Relaxed structures from a DFT study of Os on Mo's site in free-standing monolayer 2H-MoS2

They can include metastable forms and reference structures, such as a clean host or a free molecule. Learned potentials proposed many of the starting structures, and made any amorphous part.

A slab (Mo35OsS72, charge +2), relaxed in r2SCAN+rVV10:
108
Lattice="19.0338 0 0 -9.5169 16.4837 0 0 0 19" pbc="T T F"
S 3.177 1.833 7.939
S 6.347 1.834 7.941
S 9.517 1.834 7.94
S 12.687 1.835 7.94
S 15.856 1.834 7.939
S -1.586 4.574 7.942
S 1.586 4.574 7.942
S 4.763 4.579 7.941
S 7.932 4.579 7.941
S 11.101 4.579 7.941
S 14.271 4.579 7.94
S -3.175 7.322 7.943
S 0 7.322 7.943
S 3.175 7.322 7.944
S 6.347 7.324 7.941
S 9.517 7.323 7.941
S 12.686 7.324 7.941
S -4.763 10.072 7.943
S -1.588 10.071 7.943
S 1.589 10.072 7.943
S 4.764 10.072 7.943
S 7.933 10.069 7.941
S 11.101 10.069 7.941
S -6.348 12.822 7.942
S -3.174 12.821 7.943
S 0.001 12.822 7.943
S 3.176 12.822 7.943
S 6.349 12.823 7.942
S 9.517 12.814 7.939
S -4.761 15.569 7.942
S -1.588 15.572 7.943
S 1.588 15.572 7.943
S 4.762 15.57 7.942
S 0 1.81 7.96
S -7.95 15.578 7.961
S 7.949 15.579 7.961
Os 0 0 9.5
Mo 3.171 0.001 9.5
Mo 6.34 0.006 9.499
Mo 9.517 0.005 9.499
Mo 12.694 0.006 9.499
Mo 15.864 0.002 9.5
Mo 1.587 2.743 9.5
Mo 4.761 2.748 9.499
Mo 7.932 2.749 9.499
Mo 11.102 2.749 9.499
Mo 14.272 2.749 9.499
Mo 17.447 2.743 9.5
Mo 0 5.488 9.5
Mo 3.175 5.486 9.5
Mo 6.347 5.493 9.499
Mo 9.517 5.494 9.499
Mo 12.687 5.494 9.499
Mo 15.858 5.487 9.499
Mo -1.588 8.237 9.499
Mo 1.588 8.237 9.5
Mo 4.763 8.239 9.499
Mo 7.933 8.239 9.499
Mo 11.101 8.239 9.499
Mo 14.271 8.239 9.499
Mo -3.177 10.989 9.499
Mo 0 10.988 9.499
Mo 3.177 10.989 9.499
Mo 6.353 10.99 9.499
Mo 9.517 10.986 9.5
Mo 12.681 10.989 9.5
Mo -4.763 13.739 9.5
Mo -1.588 13.739 9.499
Mo 1.589 13.739 9.499
Mo 4.764 13.74 9.499
Mo 7.935 13.737 9.5
Mo 11.1 13.736 9.5
S 0 1.81 11.04
S -7.949 15.578 11.04
S 7.949 15.578 11.04
S 3.178 1.834 11.061
S 6.347 1.835 11.058
S 9.517 1.834 11.057
S 12.686 1.835 11.058
S 15.856 1.834 11.061
S -1.586 4.575 11.057
S 1.586 4.574 11.057
S 4.763 4.578 11.058
S 7.933 4.579 11.057
S 11.101 4.579 11.057
S 14.27 4.579 11.058
S -3.175 7.322 11.055
S 0 7.323 11.056
S 3.176 7.322 11.055
S 6.347 7.324 11.058
S 9.517 7.323 11.057
S 12.686 7.324 11.057
S -4.763 10.072 11.055
S -1.588 10.072 11.055
S 1.589 10.072 11.055
S 4.764 10.072 11.055
S 7.933 10.068 11.058
S 11.101 10.068 11.058
S -6.348 12.821 11.057
S -3.174 12.821 11.056
S 0.001 12.822 11.055
S 3.175 12.822 11.055
S 6.348 12.822 11.057
S 9.517 12.814 11.061
S -4.761 15.569 11.058
S -1.587 15.572 11.055
S 1.588 15.572 11.055
S 4.762 15.57 11.057

A slab (Mo35OsS72), relaxed in r2SCAN+rVV10:
108
Lattice="19.0338 0 0 -9.5169 16.4837 0 0 0 19" pbc="T T F"
S 6.379 1.837 7.945
S 9.53 1.833 7.941
S 12.693 1.825 7.938
S 15.871 1.81 7.942
S 3.243 1.871 7.936
S -1.564 4.535 7.944
S 1.604 4.585 7.925
S 4.782 4.606 7.947
S 7.947 4.589 7.945
S 11.114 4.582 7.942
S 14.286 4.566 7.943
S -3.171 7.311 7.945
S -0.002 7.31 7.948
S 3.174 7.329 7.943
S 6.353 7.338 7.946
S 9.525 7.336 7.946
S 12.692 7.329 7.943
S -4.772 10.083 7.947
S -1.598 10.066 7.944
S 1.573 10.063 7.944
S 4.746 10.065 7.945
S 7.928 10.079 7.946
S 11.097 10.089 7.949
S -3.189 12.826 7.949
S -0.015 12.812 7.942
S 3.147 12.804 7.94
S 6.308 12.794 7.944
S 9.503 12.838 7.949
S -6.373 12.861 7.948
S 4.719 15.547 7.94
S 7.825 15.504 7.889
S -4.745 15.579 7.926
S -1.584 15.566 7.94
S 1.573 15.559 7.94
S 0.064 1.722 8.019
S -7.993 15.674 8.02
Mo 3.265 0.078 9.501
Mo 11.116 2.747 9.497
Mo 14.282 2.73 9.496
Mo 17.469 2.706 9.497
Mo 1.7 2.788 9.5
Mo 4.806 2.774 9.501
Mo 7.956 2.755 9.499
Mo -3.158 5.469 9.497
Mo 0.013 5.469 9.499
Mo 3.175 5.507 9.501
Mo 6.364 5.511 9.502
Mo 9.531 5.502 9.5
Mo 12.7 5.494 9.497
Mo -1.59 8.232 9.498
Mo 1.583 8.235 9.5
Mo 4.757 8.243 9.503
Mo 14.274 8.241 9.499
Mo 7.938 8.252 9.503
Mo 11.108 8.251 9.501
Mo -6.359 11.014 9.502
Mo -3.183 10.99 9.499
Mo -0.013 10.981 9.499
Mo 3.157 10.979 9.501
Mo 6.33 10.976 9.503
Mo 9.506 11.003 9.503
Mo -1.593 13.737 9.499
Mo 1.57 13.727 9.498
Mo 4.725 13.717 9.5
Mo 7.876 13.73 9.502
Mo -4.774 13.76 9.501
Mo 11.078 13.775 9.503
Os 9.269 16.34 9.5
Mo 6.312 16.439 9.498
Mo -3.16 16.479 9.5
Mo 0 16.481 9.497
Mo 3.154 16.477 9.496
S 0.061 1.724 10.98
S 14.286 4.565 11.049
S -0.004 7.309 11.05
S -7.994 15.676 10.982
S 6.381 1.837 11.055
S 9.532 1.832 11.054
S 12.694 1.826 11.054
S 15.869 1.811 11.05
S 3.243 1.872 11.066
S -1.566 4.534 11.051
S 1.602 4.585 11.075
S 4.781 4.605 11.057
S 7.949 4.587 11.056
S 11.116 4.58 11.053
S -3.171 7.309 11.05
S 3.172 7.329 11.06
S 6.353 7.337 11.059
S 9.526 7.334 11.057
S 12.694 7.327 11.055
S -4.771 10.082 11.053
S -1.598 10.066 11.054
S 1.571 10.064 11.056
S 4.744 10.066 11.06
S 7.928 10.079 11.061
S 11.098 10.088 11.055
S -3.187 12.826 11.051
S -0.015 12.813 11.055
S 3.146 12.806 11.059
S 6.307 12.796 11.059
S 9.503 12.838 11.057
S -6.371 12.861 11.055
S 4.718 15.549 11.055
S 7.823 15.507 11.111
S -4.743 15.579 11.076
S -1.582 15.566 11.057
S 1.573 15.56 11.055

A slab (Mo35OsS72, net moment 2 μB), relaxed in r2SCAN+rVV10:
108
Lattice="19.0338 0 0 -9.5169 16.4837 0 0 0 19" pbc="T T F"
S 3.183 1.844 7.943
S 6.352 1.83 7.946
S 9.519 1.831 7.945
S 12.69 1.83 7.945
S 15.861 1.832 7.946
S 0.009 1.859 7.946
S -1.585 4.587 7.943
S 1.591 4.597 7.939
S 4.764 4.584 7.944
S 7.933 4.578 7.945
S 11.105 4.578 7.945
S 14.277 4.579 7.945
S -3.172 7.329 7.944
S 0 7.333 7.944
S 3.174 7.331 7.943
S 6.346 7.325 7.944
S 9.519 7.324 7.945
S 12.691 7.325 7.944
S -4.758 10.075 7.944
S -1.587 10.076 7.944
S 1.584 10.075 7.944
S 4.755 10.07 7.943
S 7.929 10.066 7.944
S 11.108 10.068 7.945
S -6.343 12.825 7.934
S -3.174 12.822 7.947
S -0.002 12.821 7.944
S 3.167 12.818 7.945
S 6.332 12.808 7.938
S 9.512 12.805 7.943
S 7.914 15.547 7.947
S -4.76 15.565 7.934
S -1.587 15.567 7.944
S 1.584 15.567 7.945
S 4.753 15.563 7.943
S -8.019 15.62 8.017
Mo 3.211 0.02 9.5
Mo 9.517 -0.001 9.5
Os 18.898 0.081 9.5
Mo 7.935 2.747 9.5
Mo 11.105 2.746 9.5
Mo 14.276 2.747 9.5
Mo -1.586 2.762 9.5
Mo 1.62 2.782 9.5
Mo 4.77 2.753 9.5
Mo -3.171 5.498 9.5
Mo 0.003 5.502 9.5
Mo 3.174 5.503 9.5
Mo 6.348 5.496 9.5
Mo 9.519 5.493 9.5
Mo 12.691 5.494 9.5
Mo -4.758 8.243 9.5
Mo -1.587 8.245 9.5
Mo 1.587 8.245 9.5
Mo 4.759 8.242 9.5
Mo 7.931 8.238 9.5
Mo 11.106 8.239 9.5
Mo -6.341 10.994 9.5
Mo -3.173 10.989 9.5
Mo -0.002 10.99 9.5
Mo 3.17 10.987 9.5
Mo 6.338 10.984 9.5
Mo 9.518 10.977 9.5
Mo -4.765 13.74 9.5
Mo -1.586 13.737 9.5
Mo 1.583 13.736 9.5
Mo 4.754 13.73 9.5
Mo 7.918 13.689 9.5
Mo 11.104 13.693 9.5
Mo -3.174 16.478 9.5
Mo 3.171 16.482 9.5
Mo 6.332 16.476 9.5
S -8.019 15.62 10.983
S 3.183 1.844 11.056
S 6.351 1.829 11.055
S 9.519 1.831 11.056
S 12.69 1.83 11.055
S 15.861 1.832 11.054
S 0.009 1.859 11.053
S -1.584 4.587 11.057
S 1.591 4.596 11.061
S 4.764 4.584 11.056
S 7.933 4.578 11.056
S 11.105 4.578 11.056
S 14.277 4.579 11.055
S -3.172 7.329 11.056
S 0 7.333 11.056
S 3.174 7.331 11.057
S 6.346 7.325 11.056
S 9.519 7.324 11.056
S 12.691 7.325 11.056
S -4.758 10.075 11.056
S -1.587 10.075 11.057
S 1.584 10.075 11.057
S 4.755 10.07 11.057
S 7.929 10.066 11.056
S 11.108 10.069 11.055
S -6.344 12.825 11.066
S -3.175 12.822 11.053
S -0.002 12.821 11.057
S 3.167 12.818 11.056
S 6.332 12.808 11.061
S 9.512 12.805 11.056
S 7.914 15.547 11.052
S -4.761 15.565 11.066
S -1.587 15.567 11.056
S 1.585 15.567 11.056
S 4.753 15.563 11.057

A slab (Mo35OsS72, charge +1, net moment 1 μB), relaxed in r2SCAN+rVV10:
108
Lattice="19.0338 0 0 -9.5169 16.4837 0 0 0 19" pbc="T T F"
S 6.363 1.837 7.942
S 9.524 1.833 7.942
S 12.689 1.831 7.942
S 15.862 1.823 7.943
S 3.206 1.851 7.937
S -1.576 4.555 7.945
S 1.594 4.584 7.932
S 4.772 4.591 7.942
S 7.94 4.584 7.942
S 11.108 4.58 7.943
S 14.278 4.573 7.944
S -3.173 7.316 7.945
S -0.002 7.318 7.945
S 3.175 7.326 7.942
S 6.35 7.33 7.942
S 9.521 7.329 7.942
S 12.69 7.326 7.943
S -4.767 10.077 7.945
S -1.592 10.069 7.944
S 1.581 10.068 7.943
S 4.754 10.069 7.943
S 7.93 10.073 7.941
S 11.1 10.078 7.943
S -6.36 12.84 7.944
S -3.18 12.822 7.945
S -0.007 12.818 7.944
S 3.161 12.814 7.942
S 6.328 12.808 7.942
S 9.51 12.824 7.942
S 7.884 15.541 7.928
S -4.75 15.571 7.932
S -1.584 15.569 7.942
S 1.581 15.566 7.943
S 4.739 15.559 7.943
S 0.028 1.772 7.985
S -7.969 15.622 7.985
Mo 3.223 0.036 9.499
Mo 6.349 0.002 9.499
Mo 9.517 0.001 9.5
Mo 12.682 0 9.5
Mo 11.108 2.749 9.5
Mo 14.276 2.74 9.5
Mo 17.455 2.726 9.5
Mo 1.643 2.773 9.499
Mo 4.783 2.761 9.499
Mo 7.943 2.752 9.499
Mo 0.006 5.481 9.499
Mo 3.177 5.497 9.499
Mo 6.355 5.502 9.499
Mo 9.524 5.498 9.5
Mo 12.693 5.494 9.5
Mo 15.867 5.479 9.5
Mo -1.589 8.236 9.5
Mo 1.586 8.237 9.499
Mo 4.76 8.24 9.499
Mo 7.935 8.245 9.499
Mo 11.105 8.245 9.499
Mo 14.273 8.24 9.5
Mo -3.179 10.989 9.499
Mo -0.006 10.985 9.499
Mo 3.167 10.984 9.5
Mo 6.341 10.982 9.5
Mo 9.512 10.993 9.499
Mo 12.679 11.001 9.499
Mo -4.767 13.748 9.499
Mo -1.591 13.738 9.499
Mo 1.58 13.734 9.5
Mo 4.745 13.728 9.5
Mo 7.906 13.731 9.5
Mo 11.088 13.753 9.499
Os 9.392 16.412 9.5
Mo 6.328 16.465 9.5
S 0.028 1.772 11.014
S -7.968 15.622 11.013
S 6.362 1.837 11.056
S 9.523 1.834 11.057
S 12.689 1.831 11.058
S 15.862 1.823 11.058
S 3.206 1.851 11.061
S -1.576 4.556 11.055
S 1.594 4.584 11.066
S 4.772 4.591 11.056
S 7.94 4.584 11.056
S 11.108 4.581 11.057
S 14.278 4.573 11.056
S -3.173 7.317 11.054
S -0.002 7.318 11.053
S 3.175 7.326 11.056
S 6.35 7.33 11.056
S 9.521 7.329 11.056
S 12.69 7.326 11.057
S -4.767 10.077 11.054
S -1.593 10.069 11.055
S 1.581 10.068 11.055
S 4.754 10.068 11.056
S 7.93 10.073 11.058
S 11.1 10.078 11.055
S -6.359 12.84 11.054
S -3.18 12.823 11.053
S -0.007 12.818 11.056
S 3.161 12.814 11.058
S 6.328 12.807 11.057
S 9.51 12.824 11.057
S 7.885 15.541 11.072
S -4.75 15.571 11.066
S -1.585 15.569 11.056
S 1.58 15.566 11.057
S 4.739 15.559 11.058

A slab (Mo35OsS72, charge +2), relaxed in HSE06:
108
Lattice="18.902 0 0 -9.451 16.3696 0 0 0 19" pbc="T T F"
S 3.155 1.822 7.948
S 6.303 1.823 7.95
S 9.451 1.822 7.949
S 12.599 1.823 7.948
S 15.748 1.822 7.947
S 11.024 4.549 7.95
S 14.172 4.548 7.95
S 7.877 9.999 7.949
S 11.024 10 7.95
S 6.303 12.734 7.949
S 9.451 12.726 7.946
S 4.728 15.462 7.948
S 0 1.802 7.968
S -1.576 4.545 7.951
S 1.575 4.546 7.952
S 4.729 4.548 7.951
S 7.877 4.548 7.95
S -3.153 7.272 7.953
S 0 7.274 7.953
S 3.153 7.272 7.954
S 6.302 7.274 7.951
S 9.45 7.273 7.95
S 12.599 7.274 7.95
S -4.73 10.002 7.953
S -1.577 10.002 7.953
S 1.577 10.002 7.952
S 4.73 10.002 7.952
S -6.303 12.732 7.951
S -3.152 12.732 7.951
S 0 12.734 7.951
S 3.153 12.733 7.95
S -7.89 15.469 7.967
S -4.727 15.461 7.95
S -1.577 15.464 7.951
S 1.577 15.465 7.95
S 7.892 15.47 7.966
Os 0.001 0 9.499
Mo 3.148 0 9.501
Mo 6.296 0.005 9.5
Mo 9.451 0.005 9.499
Mo 12.606 0.006 9.498
Mo 15.755 0.001 9.498
Mo -1.574 2.725 9.501
Mo 1.574 2.726 9.501
Mo 4.727 2.729 9.501
Mo 7.876 2.73 9.5
Mo 11.025 2.73 9.499
Mo 14.175 2.729 9.499
Mo 3.152 5.45 9.502
Mo 15.749 5.45 9.501
Mo -0.001 5.452 9.502
Mo 6.302 5.456 9.501
Mo 9.45 5.456 9.5
Mo 12.599 5.456 9.5
Mo -1.577 8.181 9.501
Mo 1.576 8.182 9.501
Mo 4.729 8.183 9.501
Mo 7.877 8.183 9.501
Mo 11.024 8.183 9.5
Mo 14.172 8.182 9.501
Mo -3.154 10.913 9.5
Mo 0 10.913 9.5
Mo 3.154 10.914 9.5
Mo 6.308 10.915 9.5
Mo 9.45 10.912 9.5
Mo 12.594 10.914 9.5
Mo -7.878 13.643 9.5
Mo -4.73 13.643 9.5
Mo -1.577 13.644 9.499
Mo 1.578 13.645 9.498
Mo 4.73 13.645 9.498
Mo 7.878 13.645 9.499
S 0 1.801 11.033
S 9.451 1.821 11.049
S 12.599 1.822 11.049
S 11.024 4.548 11.05
S -3.154 7.272 11.049
S 3.153 7.273 11.049
S -4.73 10.003 11.048
S -1.577 10.003 11.048
S 1.577 10.004 11.048
S 4.73 10.004 11.048
S -6.303 12.732 11.05
S -3.151 12.733 11.049
S 0.001 12.734 11.047
S 3.153 12.734 11.047
S 6.303 12.734 11.048
S -7.891 15.469 11.033
S -1.576 15.464 11.047
S 1.577 15.464 11.046
S 4.728 15.462 11.048
S 7.892 15.47 11.031
S 3.155 1.821 11.054
S 6.303 1.822 11.051
S 15.747 1.821 11.052
S -1.576 4.545 11.051
S 1.574 4.545 11.051
S 4.73 4.547 11.052
S 7.877 4.548 11.051
S 14.172 4.547 11.051
S 0 7.274 11.05
S 6.303 7.274 11.051
S 9.451 7.273 11.051
S 12.598 7.274 11.05
S 7.877 10 11.051
S 11.023 10 11.051
S 9.45 12.727 11.053
S -4.726 15.461 11.05

A slab (Mo35OsS72, net moment 2 μB), relaxed in HSE06:
108
Lattice="18.902 0 0 -9.451 16.3696 0 0 0 19" pbc="T T F"
S 1.581 4.568 7.947
S -6.299 12.734 7.941
S 6.286 12.717 7.947
S -4.726 15.457 7.941
S 3.161 1.834 7.952
S 6.309 1.817 7.953
S 9.454 1.818 7.952
S 12.602 1.817 7.953
S 15.751 1.819 7.955
S 0.011 1.852 7.954
S 7.879 4.546 7.953
S 11.028 4.546 7.952
S 14.178 4.547 7.953
S -1.574 4.558 7.951
S 4.732 4.553 7.952
S -3.15 7.279 7.952
S 0 7.283 7.952
S 3.152 7.281 7.951
S 6.302 7.274 7.952
S 9.453 7.273 7.953
S 12.604 7.274 7.952
S -4.725 10.005 7.952
S -1.576 10.006 7.951
S 1.573 10.005 7.951
S 4.722 9.999 7.951
S 7.874 9.995 7.952
S 11.032 9.998 7.953
S -3.152 12.733 7.955
S -0.002 12.731 7.951
S 3.144 12.728 7.952
S 9.444 12.714 7.952
S 7.854 15.435 7.955
S -7.968 15.514 8.026
S -1.575 15.459 7.952
S 1.573 15.458 7.952
S 4.717 15.454 7.951
Mo 3.191 0.019 9.5
Mo 9.451 -0.001 9.5
Os 18.759 0.084 9.5
Mo -1.573 2.747 9.5
Mo 4.738 2.734 9.5
Mo 7.881 2.727 9.5
Mo 11.028 2.727 9.5
Mo 14.178 2.728 9.5
Mo 1.608 2.765 9.5
Mo -3.15 5.461 9.5
Mo 0.003 5.466 9.5
Mo 3.153 5.466 9.5
Mo 6.305 5.458 9.5
Mo 9.454 5.455 9.5
Mo 12.604 5.455 9.5
Mo -4.725 8.186 9.5
Mo -1.576 8.189 9.5
Mo 1.576 8.189 9.5
Mo 4.726 8.185 9.5
Mo 7.876 8.18 9.5
Mo 11.029 8.181 9.5
Mo -6.296 10.916 9.5
Mo -3.15 10.912 9.5
Mo -0.001 10.914 9.5
Mo 3.148 10.91 9.5
Mo 6.293 10.906 9.5
Mo 9.452 10.899 9.5
Mo -4.731 13.645 9.5
Mo -1.575 13.642 9.5
Mo 1.572 13.64 9.5
Mo 4.719 13.634 9.5
Mo 7.861 13.593 9.5
Mo 11.028 13.597 9.5
Mo -3.15 16.364 9.5
Mo 3.148 16.367 9.5
Mo 6.286 16.359 9.5
S 3.162 1.834 11.048
S 6.309 1.817 11.046
S 9.454 1.818 11.048
S 12.602 1.817 11.047
S 15.751 1.819 11.046
S 0.011 1.852 11.046
S 7.879 4.546 11.047
S 11.028 4.546 11.048
S 14.178 4.547 11.047
S -1.574 4.558 11.049
S 4.732 4.553 11.048
S -3.15 7.279 11.048
S 0 7.283 11.048
S 3.152 7.281 11.049
S 6.302 7.274 11.048
S 9.453 7.273 11.047
S 12.604 7.274 11.048
S -4.725 10.005 11.048
S -1.576 10.006 11.048
S 1.573 10.005 11.049
S 4.722 9.999 11.049
S 7.874 9.995 11.048
S 11.032 9.998 11.047
S -3.152 12.733 11.045
S -0.002 12.732 11.048
S 3.144 12.728 11.048
S 9.444 12.714 11.048
S 7.854 15.435 11.045
S -7.968 15.514 10.974
S -1.575 15.459 11.048
S 1.573 15.458 11.048
S 4.717 15.454 11.049
S 1.581 4.568 11.053
S -6.299 12.734 11.059
S 6.286 12.716 11.053
S -4.726 15.457 11.059

A slab (Mo35OsS72), relaxed in HSE06:
108
Lattice="18.902 0 0 -9.451 16.3696 0 0 0 19" pbc="T T F"
S 1.579 4.568 7.947
S -6.295 12.733 7.94
S 6.285 12.718 7.947
S -4.722 15.454 7.939
S 3.158 1.833 7.953
S 6.307 1.816 7.954
S 9.453 1.818 7.952
S 12.6 1.818 7.953
S 15.748 1.82 7.954
S 0.008 1.851 7.956
S 7.878 4.547 7.953
S 11.027 4.547 7.952
S 14.177 4.548 7.953
S -1.576 4.558 7.951
S 4.73 4.552 7.953
S -3.151 7.279 7.952
S 0 7.283 7.952
S 3.152 7.281 7.951
S 6.302 7.275 7.952
S 9.452 7.274 7.953
S 12.603 7.274 7.952
S -4.724 10.004 7.952
S -1.575 10.005 7.951
S 1.573 10.005 7.951
S 4.721 10 7.951
S 7.874 9.997 7.953
S 11.032 9.999 7.954
S -3.15 12.732 7.955
S -0.001 12.731 7.951
S 3.144 12.728 7.952
S 9.443 12.718 7.953
S 7.855 15.437 7.957
S -7.965 15.512 8.027
S -1.574 15.458 7.952
S 1.572 15.459 7.952
S 4.717 15.455 7.951
Mo 3.196 0.015 9.5
Mo 9.451 -0.001 9.5
Os 18.76 0.083 9.5
Mo -1.577 2.747 9.5
Mo 4.736 2.733 9.5
Mo 7.88 2.728 9.5
Mo 11.027 2.728 9.5
Mo 14.176 2.729 9.5
Mo 1.603 2.766 9.5
Mo -3.151 5.461 9.5
Mo 0.002 5.466 9.5
Mo 3.152 5.466 9.5
Mo 6.304 5.458 9.5
Mo 9.452 5.456 9.5
Mo 12.602 5.456 9.5
Mo -4.725 8.186 9.5
Mo -1.576 8.189 9.5
Mo 1.576 8.189 9.5
Mo 4.726 8.185 9.5
Mo 7.876 8.181 9.5
Mo 11.029 8.182 9.5
Mo -6.295 10.915 9.5
Mo -3.149 10.912 9.5
Mo -0.001 10.914 9.5
Mo 3.148 10.91 9.5
Mo 6.293 10.907 9.5
Mo 9.452 10.901 9.5
Mo -4.729 13.643 9.5
Mo -1.573 13.641 9.5
Mo 1.572 13.64 9.5
Mo 4.719 13.635 9.5
Mo 7.858 13.597 9.5
Mo 11.034 13.594 9.5
Mo -3.149 16.363 9.5
Mo 3.147 16.367 9.5
Mo 6.284 16.362 9.5
S 3.158 1.833 11.047
S 6.307 1.816 11.046
S 9.453 1.818 11.048
S 12.6 1.818 11.047
S 15.748 1.82 11.046
S 0.008 1.85 11.044
S 7.878 4.547 11.047
S 11.027 4.547 11.048
S 14.177 4.548 11.047
S -1.576 4.558 11.049
S 4.73 4.552 11.047
S -3.151 7.279 11.048
S 0 7.283 11.048
S 3.152 7.281 11.049
S 6.302 7.275 11.048
S 9.452 7.274 11.047
S 12.603 7.274 11.048
S -4.724 10.004 11.048
S -1.575 10.005 11.049
S 1.573 10.005 11.049
S 4.721 10 11.049
S 7.874 9.997 11.047
S 11.032 9.999 11.046
S -3.15 12.732 11.045
S -0.001 12.731 11.049
S 3.144 12.728 11.048
S 9.443 12.718 11.047
S 7.855 15.437 11.043
S -7.965 15.512 10.973
S -1.574 15.458 11.048
S 1.572 15.459 11.048
S 4.717 15.455 11.049
S 1.579 4.568 11.053
S -6.295 12.733 11.06
S 6.285 12.718 11.053
S -4.722 15.454 11.061

A slab (Mo35OsS72, charge -1, net moment 1 μB), relaxed in r2SCAN+rVV10:
108
Lattice="19.0338 0 0 -9.5169 16.4837 0 0 0 19" pbc="T T F"
S 6.338 1.825 7.945
S 9.506 1.83 7.945
S 12.664 1.833 7.948
S 15.811 1.86 7.94
S -1.591 4.577 7.929
S 1.571 4.572 7.933
S 4.746 4.573 7.949
S 7.92 4.578 7.946
S 11.092 4.582 7.946
S 14.263 4.599 7.947
S -3.167 7.325 7.943
S 0.002 7.319 7.949
S 3.172 7.324 7.946
S 6.34 7.327 7.946
S 9.511 7.329 7.946
S 12.686 7.33 7.945
S -4.743 10.061 7.944
S -1.573 10.065 7.943
S 1.594 10.07 7.944
S 4.765 10.081 7.946
S 7.932 10.083 7.949
S 11.107 10.073 7.944
S -6.308 12.79 7.944
S -3.146 12.804 7.941
S 0.012 12.813 7.944
S 3.18 12.822 7.949
S 6.359 12.846 7.945
S 9.523 12.827 7.948
S -7.825 15.492 7.889
S -4.725 15.547 7.946
S -1.575 15.558 7.944
S 1.58 15.563 7.943
S 4.735 15.569 7.924
S -0.029 1.688 8.047
S 3.162 1.81 7.952
S 7.953 15.644 8.004
Mo 15.756 0.061 9.501
Mo 4.751 2.737 9.5
Mo 7.922 2.744 9.5
Mo 1.593 2.772 9.5
Mo 11.085 2.75 9.5
Mo 14.242 2.769 9.501
Mo 17.359 2.779 9.501
Mo -3.166 5.501 9.501
Mo -0.008 5.482 9.5
Mo 3.157 5.492 9.5
Mo 6.335 5.493 9.5
Mo 9.507 5.497 9.5
Mo 12.677 5.504 9.5
Mo -4.752 8.237 9.5
Mo -1.582 8.239 9.5
Mo 1.59 8.241 9.5
Mo 4.758 8.246 9.5
Mo 7.927 8.246 9.5
Mo 11.1 8.246 9.5
Mo -6.327 10.97 9.5
Mo -3.156 10.977 9.5
Mo 0.01 10.983 9.5
Mo 3.178 10.989 9.5
Mo 6.348 11.006 9.5
Mo 9.526 10.995 9.5
Mo -7.882 13.713 9.5
Mo -4.723 13.715 9.5
Mo -1.57 13.726 9.5
Mo 1.589 13.735 9.5
Mo 4.765 13.752 9.501
Mo 7.936 13.756 9.5
Os -9.325 16.254 9.5
Mo -6.316 16.44 9.5
Mo -3.157 16.472 9.5
Mo -0.001 16.479 9.5
Mo 3.158 16.472 9.501
S -0.028 1.688 10.954
S 3.162 1.81 11.048
S 7.953 15.644 10.997
S 6.338 1.825 11.055
S 9.506 1.83 11.055
S 12.664 1.833 11.054
S 15.811 1.86 11.062
S -1.591 4.577 11.072
S 1.571 4.572 11.067
S 4.746 4.573 11.05
S 7.92 4.578 11.054
S 11.092 4.583 11.054
S 14.262 4.599 11.055
S -3.167 7.325 11.057
S 0.002 7.319 11.051
S 3.172 7.324 11.054
S 6.34 7.327 11.054
S 9.511 7.329 11.054
S 12.685 7.331 11.055
S -4.743 10.061 11.056
S -1.574 10.065 11.057
S 1.594 10.07 11.056
S 4.765 10.081 11.055
S 7.933 10.083 11.051
S 11.107 10.074 11.056
S -6.308 12.79 11.056
S -3.147 12.804 11.059
S 0.012 12.813 11.057
S 3.18 12.822 11.052
S 6.359 12.846 11.056
S 9.523 12.827 11.052
S -7.825 15.492 11.111
S -4.725 15.547 11.053
S -1.576 15.558 11.057
S 1.58 15.563 11.059
S 4.735 15.569 11.077
